Relaxed structures from a DFT study of In on Zn's site at the threading mixed (a+c) dislocation in ZnO (P63mc)

They can include metastable forms and reference structures, such as a clean host or a free molecule. Learned potentials proposed many of the starting structures, and made any amorphous part.

Carriers that the clean core traps (336 O and 336 Zn atoms, charge +2), relaxed in r2SCAN:
672
Lattice="19.4025 -19.5811 2.2742 19.1206 19.5811 -3.3933 0 0 10.4225" pbc="T T T"
O 21.898 9.298 -1.963
O 17.097 12.111 -2.02
O 23.555 12.127 -1.988
O 15.594 15.002 -1.968
O 20.345 12.107 -1.933
Zn 28.363 7.479 -1.76
O 18.89 14.92 -1.83
O 22.133 14.929 -1.818
Zn 13.817 10.291 -1.668
Zn 26.73 10.245 -1.607
O 17.65 17.725 -1.616
O 20.868 17.716 -1.608
Zn 15.459 13.079 -1.473
Zn 26.888 4.738 -1.354
Zn 25.155 7.482 -1.421
Zn 17.021 10.215 -1.433
Zn 23.513 10.259 -1.388
Zn 25.181 13.056 -1.4
Zn 18.693 7.419 -1.315
Zn 21.951 7.454 -1.281
Zn 20.277 10.228 -1.334
Zn 18.71 13.018 -1.308
Zn 21.956 13.04 -1.285
Zn 17.246 15.824 -1.191
Zn 20.516 4.663 -1.104
Zn 23.738 4.677 -1.141
Zn 20.51 15.824 -1.131
Zn 35.742 0.899 -0.981
Zn 32.542 1.281 -0.955
Zn 28.885 2.093 -1.021
Zn 25.753 1.91 -0.9
Zn 19.265 18.618 -0.898
Zn 19.356 1.901 -0.821
Zn 22.556 1.897 -0.829
Zn 30.664 -0.536 -0.738
O 32.905 4.765 -0.664
Zn 21.327 -0.894 -0.485
Zn 24.526 -0.892 -0.511
Zn 27.7 -0.841 -0.525
O 8.454 1.937 -0.512
O 11.654 1.88 -0.527
Zn 34.595 3.751 -0.435
O 7.22 4.704 -0.287
Zn 26.581 -3.671 -0.167
Zn 13.013 0.556 -0.211
O 31.692 -4.4 -0.135
O 10.551 4.623 -0.125
O 9.029 7.478 -0.086
Zn 29.872 -3.55 0.026
Zn 3.645 0.915 0.029
Zn 6.845 0.931 0.015
Zn 10.028 0.876 0.004
O 29.876 4.763 0.033
O 10.694 10.323 0.052
Zn 28.385 -6.431 0.151
Zn 17.031 -3.749 0.153
Zn 5.584 3.734 0.244
O 12.306 7.388 0.165
O 28.267 7.526 0.206
Zn 8.834 3.716 0.307
O 13.868 10.31 0.328
Zn 31.581 3.978 0.433
O 13.956 4.404 0.354
Zn 7.365 6.542 0.433
O 26.664 10.293 0.361
Zn 31.62 -6.325 0.461
Zn 12.127 3.578 0.517
O 15.472 7.363 0.481
O 25.12 7.484 0.547
O 15.504 13.118 0.517
O 12.343 -4.736 0.649
O 26.856 4.706 0.612
Zn 10.597 6.472 0.6
Zn 29.94 6.624 0.627
O 17.056 10.234 0.555
O 20.281 10.244 0.646
O 23.483 10.284 0.586
O 25.125 13.114 0.574
Zn 15.58 -6.586 0.691
O 33.825 -1.725 0.669
O 18.72 7.405 0.671
O 21.951 7.443 0.696
O 18.721 13.057 0.676
O 21.933 13.083 0.693
O 10.741 -7.497 0.811
O 17.25 4.547 0.775
O 23.748 4.641 0.834
Zn 12.233 9.284 0.789
Zn 28.331 9.377 0.822
O 17.265 15.886 0.799
Zn 33.328 -3.644 0.868
O 20.536 4.618 0.881
Zn 13.827 6.33 0.934
O 20.493 15.882 0.853
O 35.755 0.996 1.004
O 32.568 1.348 1.017
O 28.961 1.974 0.952
Zn 13.799 12.202 0.955
Zn 14.05 -3.938 1.052
O 25.794 1.85 1.084
Zn 26.773 6.597 1.092
Zn 15.4 9.268 1.065
Zn 25.119 9.351 1.133
O 19.234 18.685 1.082
O 7.592 -7.472 1.194
Zn 12.422 -6.602 1.231
O 9.298 -4.693 1.223
O 30.613 -0.563 1.213
O 16.165 1.714 1.184
O 19.378 1.826 1.165
O 22.588 1.841 1.155
Zn 28.495 3.848 1.175
Zn 18.654 9.298 1.245
Zn 17.065 12.106 1.199
Zn 23.56 12.13 1.25
Zn 15.562 14.952 1.24
Zn 17.076 6.473 1.25
Zn 23.578 6.536 1.325
Zn 21.905 9.324 1.271
Zn 20.331 12.103 1.297
Zn 10.817 -9.353 1.409
O 27.72 -0.924 1.448
Zn 35.49 -0.929 1.401
Zn 15.584 3.626 1.358
Zn 20.345 6.522 1.373
Zn 18.869 14.888 1.393
Zn 22.114 14.906 1.413
O 6.2 -4.637 1.477
O 11.328 -1.959 1.528
O 21.349 -0.965 1.499
O 24.557 -0.958 1.47
Zn 25.369 3.737 1.484
O 34.522 3.875 1.521
O 14.924 -1.378 1.562
O 18.125 -1.024 1.562
Zn 32.5 -0.638 1.58
Zn 18.901 3.725 1.554
Zn 22.161 3.733 1.582
Zn 17.633 17.663 1.609
Zn 20.842 17.677 1.62
Zn 9.249 -6.582 1.714
O 8.164 -1.829 1.666
O 12.965 0.58 1.744
Zn 10.948 -3.847 1.778
O 23.358 -3.751 1.786
O 26.624 -3.742 1.826
O 4.96 -1.836 1.755
Zn 27.456 1.004 1.791
Zn 30.697 1.503 1.792
Zn 34.229 1.957 1.811
O 20.136 -3.762 1.866
Zn 17.824 0.904 1.928
Zn 20.997 0.944 1.9
Zn 24.213 0.95 1.864
O 20.134 -14.892 2.038
O 23.355 -14.885 1.959
O 21.906 -6.547 2.036
O 25.15 -6.533 2.008
O 29.956 -3.641 2.033
O 10.047 0.947 1.977
O 3.671 0.957 2.011
O 6.877 0.979 1.995
O 21.9 -12.117 2.115
O 25.148 -12.097 2.083
O 23.571 -9.325 2.101
O 26.834 -9.297 2.141
O 28.423 -6.47 2.14
O 16.965 -3.884 2.114
Zn 7.82 -3.718 2.098
Zn 14.852 0.633 2.11
O 20.341 -9.344 2.214
O 18.693 -6.594 2.232
Zn 4.622 -3.724 2.232
Zn 22.967 -1.853 2.214
Zn 26.17 -1.841 2.211
Zn 29.401 -1.722 2.177
O 5.609 3.776 2.23
Zn 19.84 -18.696 2.342
O 16.975 -14.834 2.25
O 18.689 -12.096 2.293
Zn 19.77 -1.86 2.276
Zn 13.053 -1.462 2.348
O 31.378 3.673 2.278
O 8.876 3.775 2.299
Zn 16.589 -1.973 2.378
Zn 9.825 -0.976 2.353
Zn 6.58 -0.923 2.433
O 7.387 6.577 2.417
Zn 21.763 -15.879 2.546
O 17.112 -9.334 2.491
O 31.677 -6.322 2.465
Zn 21.77 -4.647 2.529
Zn 24.991 -4.629 2.498
Zn 3.354 -0.939 2.477
O 12.207 3.668 2.522
O 15.481 -12.082 2.633
Zn 28.286 -4.547 2.616
Zn 33.055 4.64 2.595
O 10.637 6.503 2.589
O 29.854 6.524 2.594
Zn 18.578 -15.904 2.669
Zn 23.536 -13.057 2.678
Zn 25.205 -10.233 2.733
Zn 23.541 -7.443 2.677
Zn 26.784 -7.404 2.714
O 15.486 -6.549 2.655
Zn 18.633 -4.697 2.712
Zn 11.732 1.74 2.692
Zn 2.068 1.852 2.733
Zn 5.276 1.882 2.706
Zn 8.489 1.874 2.719
Zn 20.322 -13.078 2.778
Zn 21.983 -10.267 2.775
Zn 28.442 -10.225 2.833
Zn 20.352 -7.474 2.798
O 12.274 9.285 2.786
O 28.26 9.315 2.789
O 13.915 -9.312 2.913
Zn 30.033 -7.354 2.912
O 13.843 -3.673 2.903
O 33.403 -3.569 2.876
Zn 7.237 4.678 2.936
O 13.88 6.323 2.938
Zn 17.15 -13.045 3.033
Zn 18.781 -10.259 2.969
Zn 31.593 -4.405 3.046
O 13.853 12.198 2.956
O 12.309 -12.056 3.116
Zn 17.165 -7.473 3.095
O 28.363 3.7 3.143
Zn 10.535 4.585 3.085
O 26.7 6.515 3.061
Zn 9.008 7.475 3.132
O 15.44 9.248 3.062
O 25.081 9.313 3.103
O 12.33 -6.511 3.198
Zn 15.506 -4.662 3.204
O 17.111 6.429 3.241
O 18.674 9.278 3.229
O 21.898 9.298 3.248
O 17.097 12.111 3.192
O 23.555 12.127 3.223
O 15.594 15.002 3.244
Zn 15.592 -10.251 3.321
Zn 30.054 4.698 3.283
O 23.54 6.477 3.301
Zn 10.655 10.33 3.266
O 20.345 12.107 3.278
O 10.73 -9.285 3.376
O 35.457 -0.86 3.379
O 15.647 3.542 3.365
O 20.342 6.475 3.353
Zn 12.244 7.38 3.373
O 18.89 14.92 3.382
O 22.133 14.929 3.393
Zn 13.991 -12.997 3.481
O 32.422 -0.598 3.541
O 25.295 3.648 3.459
O 18.908 3.653 3.545
Zn 13.847 4.407 3.534
Zn 28.363 7.479 3.451
Zn 13.817 10.291 3.543
Zn 14.005 -7.473 3.562
O 22.128 3.658 3.564
Zn 26.73 10.245 3.604
O 17.65 17.725 3.595
O 20.868 17.716 3.603
O 9.165 -6.504 3.681
O 10.81 -3.709 3.741
Zn 15.414 7.357 3.693
Zn 15.459 13.079 3.738
Zn 12.407 -10.22 3.776
O 24.146 0.863 3.847
O 27.364 0.901 3.78
O 30.609 1.342 3.761
O 34.222 2.085 3.786
Zn 25.155 7.482 3.79
Zn 17.021 10.215 3.778
Zn 23.513 10.259 3.823
Zn 25.181 13.056 3.811
Zn 12.515 -4.682 3.9
Zn 33.818 -1.861 3.88
O 17.781 0.829 3.906
O 20.952 0.863 3.88
Zn 26.887 4.738 3.857
Zn 18.693 7.419 3.896
Zn 21.951 7.454 3.93
Zn 20.277 10.228 3.877
Zn 18.71 13.018 3.904
Zn 21.956 13.04 3.926
Zn 17.213 4.604 3.984
Zn 17.245 15.824 4.02
Zn 10.839 -7.456 4.057
O 7.737 -3.638 4.071
O 14.771 0.577 4.069
Zn 20.516 4.663 4.107
Zn 23.738 4.677 4.07
Zn 20.51 15.824 4.08
O 4.574 -3.66 4.21
O 22.922 -1.922 4.193
O 26.13 -1.916 4.19
O 29.316 -1.87 4.166
Zn 35.742 0.899 4.23
Zn 28.884 2.092 4.19
O 19.857 -18.64 4.324
O 19.719 -1.936 4.255
O 12.963 -1.325 4.311
O 9.737 -0.886 4.34
Zn 32.542 1.282 4.257
Zn 25.752 1.91 4.311
Zn 19.265 18.618 4.313
Zn 7.63 -7.459 4.439
O 16.588 -2.103 4.354
O 6.515 -0.85 4.416
Zn 16.152 1.855 4.395
Zn 19.356 1.901 4.39
Zn 22.556 1.897 4.382
O 21.774 -15.834 4.526
Zn 9.329 -4.722 4.47
O 21.712 -4.691 4.504
O 24.963 -4.666 4.482
O 3.309 -0.875 4.457
Zn 30.664 -0.535 4.472
O 32.904 4.764 4.547
O 18.566 -15.837 4.646
O 28.292 -4.592 4.616
O 23.539 -13.022 4.657
O 21.959 -10.249 4.75
O 25.207 -10.216 4.714
O 23.517 -7.45 4.655
O 26.794 -7.409 4.702
O 18.536 -4.757 4.679
Zn 6.191 -4.659 4.716
Zn 21.327 -0.894 4.726
Zn 24.526 -0.892 4.7
Zn 27.7 -0.841 4.686
O 2.025 1.908 4.712
O 5.238 1.936 4.686
O 8.454 1.937 4.7
O 11.654 1.88 4.684
O 20.303 -13.04 4.753
O 28.47 -10.21 4.822
O 20.292 -7.486 4.768
Zn 11.252 -2.076 4.768
Zn 14.897 -1.298 4.794
Zn 18.11 -0.913 4.785
Zn 34.594 3.751 4.776
O 18.728 -10.249 4.938
O 30.084 -7.355 4.913
Zn 8.126 -1.878 4.896
O 7.22 4.704 4.924
O 17.098 -13.003 4.999
Zn 23.335 -3.689 5.013
Zn 26.581 -3.671 5.044
Zn 4.928 -1.871 4.984
Zn 13.013 0.556 5.001
Zn 18.278 -17.739 5.09
O 17.072 -7.51 5.062
O 31.692 -4.4 5.076
Zn 20.138 -3.683 5.098
O 10.551 4.623 5.086
O 9.029 7.478 5.125
Zn 23.392 -14.914 5.191
Zn 25.136 -6.485 5.237
O 15.346 -4.773 5.158
Zn 29.872 -3.55 5.238
Zn 3.645 0.915 5.24
Zn 6.845 0.931 5.226
Zn 10.028 0.876 5.215
O 29.876 4.763 5.245
Zn 20.197 -14.931 5.276
Zn 25.157 -12.096 5.312
O 15.508 -10.271 5.287
Zn 23.582 -9.299 5.335
Zn 21.914 -6.495 5.271
O 10.694 10.323 5.264
O 13.889 -13.05 5.445
Zn 21.937 -12.12 5.353
Zn 26.82 -9.275 5.366
Zn 28.385 -6.431 5.362
Zn 17.031 -3.749 5.365
O 12.306 7.388 5.376
O 28.267 7.526 5.417
Zn 17.073 -14.895 5.497
Zn 18.76 -12.113 5.536
Zn 20.38 -9.321 5.455
O 13.894 -7.519 5.527
Zn 18.733 -6.542 5.476
Zn 5.584 3.734 5.456
Zn 8.834 3.716 5.519
O 13.868 10.31 5.54
Zn 31.58 3.98 5.647
O 13.956 4.404 5.565
Zn 7.365 6.542 5.644
O 26.664 10.293 5.573
O 12.316 -10.27 5.742
Zn 17.183 -9.348 5.735
Zn 31.62 -6.325 5.672
Zn 12.127 3.578 5.728
O 15.472 7.363 5.692
O 15.504 13.117 5.728
O 26.855 4.706 5.823
Zn 10.597 6.472 5.812
Zn 29.94 6.625 5.839
O 25.12 7.484 5.758
O 17.056 10.234 5.766
O 23.483 10.284 5.797
O 25.125 13.114 5.785
Zn 15.575 -12.134 5.878
Zn 15.58 -6.586 5.902
O 12.343 -4.736 5.861
O 33.826 -1.725 5.88
O 18.72 7.405 5.883
O 21.951 7.443 5.907
O 20.281 10.244 5.857
O 18.721 13.057 5.887
O 21.933 13.083 5.904
O 10.741 -7.497 6.022
O 17.25 4.547 5.986
O 23.748 4.641 6.046
Zn 12.233 9.284 6.001
Zn 28.331 9.377 6.034
O 17.265 15.886 6.01
Zn 33.329 -3.644 6.079
O 20.536 4.618 6.092
Zn 13.827 6.33 6.146
O 20.493 15.883 6.064
Zn 14.005 -9.362 6.159
O 35.756 0.996 6.215
O 32.568 1.347 6.229
O 28.959 1.974 6.163
Zn 13.799 12.202 6.166
Zn 14.05 -3.938 6.264
O 25.793 1.85 6.295
Zn 26.773 6.597 6.303
Zn 15.4 9.268 6.277
Zn 25.119 9.351 6.344
O 19.234 18.685 6.293
Zn 12.417 -12.116 6.362
O 7.592 -7.472 6.405
Zn 12.422 -6.602 6.442
O 9.298 -4.693 6.434
O 30.614 -0.564 6.423
O 16.165 1.714 6.396
O 19.378 1.826 6.377
O 22.588 1.841 6.366
Zn 28.495 3.848 6.386
Zn 17.065 12.105 6.411
Zn 17.076 6.473 6.462
Zn 23.578 6.536 6.537
Zn 18.654 9.298 6.456
Zn 21.905 9.324 6.483
Zn 20.331 12.103 6.508
Zn 23.56 12.13 6.461
Zn 15.562 14.952 6.451
Zn 10.817 -9.353 6.621
Zn 35.49 -0.929 6.612
Zn 15.584 3.626 6.569
Zn 20.345 6.522 6.584
Zn 18.869 14.888 6.604
Zn 22.114 14.906 6.625
O 6.2 -4.637 6.689
O 11.328 -1.959 6.739
O 21.349 -0.965 6.711
O 24.557 -0.958 6.681
O 27.719 -0.924 6.659
Zn 25.369 3.738 6.695
O 34.522 3.876 6.732
O 14.923 -1.378 6.773
O 18.125 -1.024 6.773
Zn 32.501 -0.638 6.791
Zn 18.901 3.725 6.765
Zn 22.161 3.733 6.793
Zn 17.633 17.663 6.82
Zn 20.842 17.677 6.831
Zn 9.249 -6.582 6.925
O 8.164 -1.829 6.877
Zn 10.948 -3.847 6.989
O 23.358 -3.751 6.998
O 26.624 -3.742 7.037
O 4.96 -1.836 6.966
O 12.965 0.58 6.955
Zn 27.455 1.004 7.003
Zn 30.695 1.499 7.003
Zn 34.228 1.958 7.023
O 18.227 -17.671 7.067
O 20.136 -3.762 7.077
Zn 17.824 0.904 7.139
Zn 20.997 0.944 7.111
Zn 24.212 0.95 7.076
O 20.134 -14.893 7.249
O 23.355 -14.885 7.17
O 21.906 -6.547 7.248
O 25.15 -6.533 7.219
O 29.957 -3.642 7.245
O 10.047 0.947 7.189
O 3.671 0.957 7.222
O 6.877 0.979 7.207
O 21.9 -12.117 7.327
O 25.148 -12.097 7.294
O 23.571 -9.325 7.313
O 16.966 -3.884 7.326
Zn 7.82 -3.718 7.309
Zn 14.852 0.633 7.322
O 20.341 -9.344 7.425
O 26.834 -9.297 7.352
O 18.693 -6.594 7.443
O 28.423 -6.47 7.351
Zn 4.622 -3.724 7.443
Zn 22.967 -1.853 7.425
Zn 26.17 -1.841 7.422
Zn 29.401 -1.722 7.388
O 5.61 3.776 7.441
O 16.975 -14.834 7.462
O 18.689 -12.096 7.504
Zn 19.77 -1.86 7.488
O 31.38 3.671 7.491
O 8.876 3.775 7.51
Zn 19.84 -18.696 7.553
Zn 16.589 -1.973 7.589
Zn 13.053 -1.462 7.559
Zn 9.825 -0.976 7.564
Zn 6.58 -0.923 7.645
O 7.387 6.577 7.628
O 17.112 -9.335 7.702
O 31.677 -6.322 7.677
Zn 21.77 -4.647 7.74
Zn 24.991 -4.629 7.709
Zn 3.354 -0.939 7.688
O 12.207 3.668 7.733
Zn 21.763 -15.879 7.757
O 15.481 -12.082 7.845
Zn 28.286 -4.547 7.827
Zn 33.056 4.641 7.807
O 10.637 6.503 7.801
O 29.855 6.524 7.806
Zn 18.578 -15.905 7.881
Zn 23.535 -13.057 7.89
Zn 25.205 -10.233 7.944
Zn 23.541 -7.443 7.889
Zn 26.784 -7.404 7.925
O 15.486 -6.549 7.867
Zn 18.633 -4.697 7.923
Zn 11.732 1.74 7.903
Zn 2.068 1.852 7.944
Zn 5.276 1.882 7.917
Zn 8.489 1.874 7.93
Zn 20.322 -13.079 7.99
Zn 21.983 -10.267 7.987
Zn 28.442 -10.225 8.044
Zn 20.352 -7.474 8.009
O 12.274 9.285 7.997
O 28.26 9.315 8.001
O 13.916 -9.312 8.124
Zn 30.033 -7.354 8.123
O 13.843 -3.673 8.115
O 33.403 -3.569 8.087
Zn 7.237 4.678 8.148
O 13.88 6.323 8.15
Zn 17.15 -13.045 8.245
Zn 18.781 -10.259 8.18
O 13.853 12.198 8.168
O 12.309 -12.056 8.328
Zn 17.165 -7.474 8.306
Zn 31.593 -4.404 8.257
Zn 10.535 4.585 8.296
O 26.7 6.515 8.272
Zn 9.008 7.475 8.343
O 15.44 9.248 8.273
O 25.081 9.313 8.314
O 12.33 -6.511 8.409
Zn 15.506 -4.662 8.416
O 28.363 3.7 8.354
O 18.674 9.278 8.441
Zn 15.592 -10.251 8.532
Zn 30.055 4.697 8.493
O 17.111 6.429 8.452
O 23.54 6.477 8.512
Zn 10.655 10.33 8.477
O 10.73 -9.285 8.588
O 35.457 -0.859 8.59
O 15.647 3.542 8.576
O 20.342 6.475 8.565
Zn 12.244 7.38 8.584
Zn 13.991 -12.997 8.692
O 25.295 3.648 8.67
Zn 13.847 4.407 8.746
Zn 14.005 -7.473 8.774
O 32.422 -0.599 8.753
O 18.908 3.653 8.756
O 22.128 3.658 8.775
O 9.165 -6.504 8.893
Zn 15.414 7.357 8.904
Zn 12.407 -10.22 8.987
O 10.81 -3.71 8.952
O 27.364 0.901 8.992
O 30.608 1.34 8.971
O 34.221 2.086 8.997
Zn 12.516 -4.683 9.111
Zn 33.818 -1.862 9.091
O 17.781 0.829 9.117
O 20.952 0.863 9.091
O 24.146 0.863 9.058
Zn 17.213 4.604 9.195
Zn 10.839 -7.456 9.268
O 7.737 -3.638 9.282
O 14.771 0.577 9.281
O 4.574 -3.66 9.422
O 22.922 -1.922 9.405
O 26.13 -1.916 9.402
O 29.316 -1.871 9.377
O 19.857 -18.64 9.535
O 19.719 -1.936 9.466
O 12.963 -1.325 9.522
Zn 7.63 -7.459 9.65
O 16.588 -2.103 9.566
O 6.515 -0.85 9.627
O 9.737 -0.886 9.552
Zn 16.152 1.855 9.606
O 21.774 -15.834 9.738
Zn 9.329 -4.722 9.681
O 21.712 -4.691 9.716
O 24.963 -4.666 9.694
O 3.309 -0.875 9.669
O 28.291 -4.592 9.827
O 18.567 -15.838 9.857
O 23.539 -13.022 9.869
O 25.207 -10.216 9.925
O 23.517 -7.45 9.867
O 26.794 -7.409 9.913
O 18.536 -4.757 9.89
Zn 6.191 -4.659 9.928
O 2.025 1.908 9.923
O 5.238 1.936 9.897
O 20.303 -13.04 9.964
O 21.959 -10.249 9.961
O 28.47 -10.21 10.034
O 20.292 -7.486 9.979
Zn 11.252 -2.076 9.979
Zn 14.897 -1.298 10.006
Zn 18.11 -0.913 9.996
O 18.728 -10.249 10.149
O 30.084 -7.355 10.125
Zn 8.126 -1.878 10.107
O 17.098 -13.002 10.21
Zn 23.335 -3.689 10.224
Zn 4.928 -1.871 10.196
Zn 18.278 -17.739 10.302
O 17.072 -7.51 10.273
Zn 20.138 -3.683 10.309
Zn 23.392 -14.914 10.402
Zn 25.136 -6.485 10.449
O 15.346 -4.773 10.369
Zn 20.197 -14.931 10.487
Zn 25.157 -12.096 10.523
O 15.507 -10.271 10.498
Zn 23.582 -9.299 10.547
Zn 21.914 -6.495 10.483
Zn 21.938 -12.12 10.564
Zn 26.82 -9.275 10.577
Zn 17.074 -14.895 10.707
O 13.889 -13.049 10.656
Zn 18.76 -12.113 10.747
Zn 20.38 -9.321 10.666
O 13.894 -7.519 10.738
Zn 18.733 -6.542 10.687
Zn 17.183 -9.348 10.946
O 12.316 -10.27 10.953
Zn 15.575 -12.134 11.089
Zn 14.005 -9.362 11.37
Zn 12.418 -12.116 11.574
O 18.227 -17.671 12.278
